Relaxed structures: In0.6875Ga0.3125As0.5625P0.4375/In0.3125Ga0.6875As0.8125P0.1875 on InP(001)

Each layer is strained to the substrate's lattice, and an alloy is one quasirandom cell.

A superlattice of the two layers (As35Ga21In27P13), relaxed in r2SCAN:
96
Lattice="8.3226 0 0 0 8.3226 0 0 0 34.3468" pbc="T T T"
In 4.156 8.31 0.719
In 0.023 4.239 0.777
In 4.126 4.18 0.801
In 8.307 8.256 0.79
P 2.072 4.213 2.274
As 6.238 4.282 2.347
As 6.199 8.199 2.324
As 2.101 8.276 2.276
In 2.096 2.123 3.691
In 6.225 2.065 3.739
In 2.144 6.206 3.837
Ga 6.168 6.255 3.825
As 0.016 1.995 5.226
As 8.214 6.324 5.2
As 4.147 2.097 5.285
P 4.266 6.225 5.281
Ga 0.018 0.002 6.611
Ga 4.2 4.192 6.607
Ga 4.149 8.289 6.555
In 8.287 4.157 6.659
P 2.101 8.305 7.823
As 6.223 0.093 7.94
P 2.205 4.18 7.893
P 6.118 4.072 8.007
In 2.144 2.068 9.314
In 2.145 6.258 9.327
Ga 6.16 2.123 9.359
In 6.182 6.212 9.376
As 8.218 2.122 10.73
P 4.257 2.083 10.764
As 0.017 6.207 10.815
P 4.148 6.245 10.85
In 4.209 0.019 12.243
In 8.27 0.016 12.277
In 4.155 4.148 12.269
In 0.006 4.152 12.402
As 2.093 0.043 13.73
P 2.129 4.135 13.791
As 6.187 4.26 13.916
As 6.223 8.231 13.882
In 2.151 6.236 15.219
In 2.127 2.103 15.3
In 6.209 2.067 15.341
Ga 6.17 6.265 15.346
As 8.263 6.238 16.636
P 4.222 6.337 16.738
As 0.019 2.088 16.803
As 4.155 1.982 16.927
In 4.167 4.258 18.228
Ga 4.161 8.215 18.228
In 0.015 4.216 18.269
In 0.025 8.271 18.256
As 6.15 8.203 19.673
As 2.194 8.277 19.732
As 2.105 4.188 19.817
As 6.239 4.271 19.777
Ga 2.157 2.059 21.091
In 6.188 2.052 21.132
Ga 2.104 6.25 21.156
Ga 6.23 6.261 21.159
As 0.123 2.067 22.486
P 4.049 2.076 22.51
As 4.163 6.24 22.514
As 0.008 6.253 22.504
Ga 0.042 0.015 23.842
Ga 4.123 0.055 23.788
Ga 4.126 4.1 23.795
Ga 0.043 4.142 23.852
As 6.222 0.101 25.082
As 6.21 4.052 25.117
As 2.123 4.161 25.23
As 2.106 8.319 25.196
Ga 6.168 2.054 26.544
In 6.171 6.258 26.542
Ga 2.144 2.056 26.558
Ga 2.154 6.264 26.554
As 8.316 2.07 27.799
P 4.155 1.979 27.892
As 0.109 6.244 27.872
P 4.046 6.34 27.965
Ga 4.112 0.009 29.294
In 4.11 4.145 29.289
In 0.033 0.02 29.391
In 0.049 4.134 29.369
As 6.113 8.253 30.73
As 6.218 4.239 30.795
As 2.197 0.048 30.861
As 2.106 4.116 30.947
Ga 6.201 6.254 32.149
In 6.177 2.074 32.241
Ga 2.111 6.26 32.168
Ga 2.151 2.066 32.323
As 4.16 6.224 33.522
As 8.313 6.264 33.457
As 0.073 2.072 33.654
P 4.084 2.101 33.687
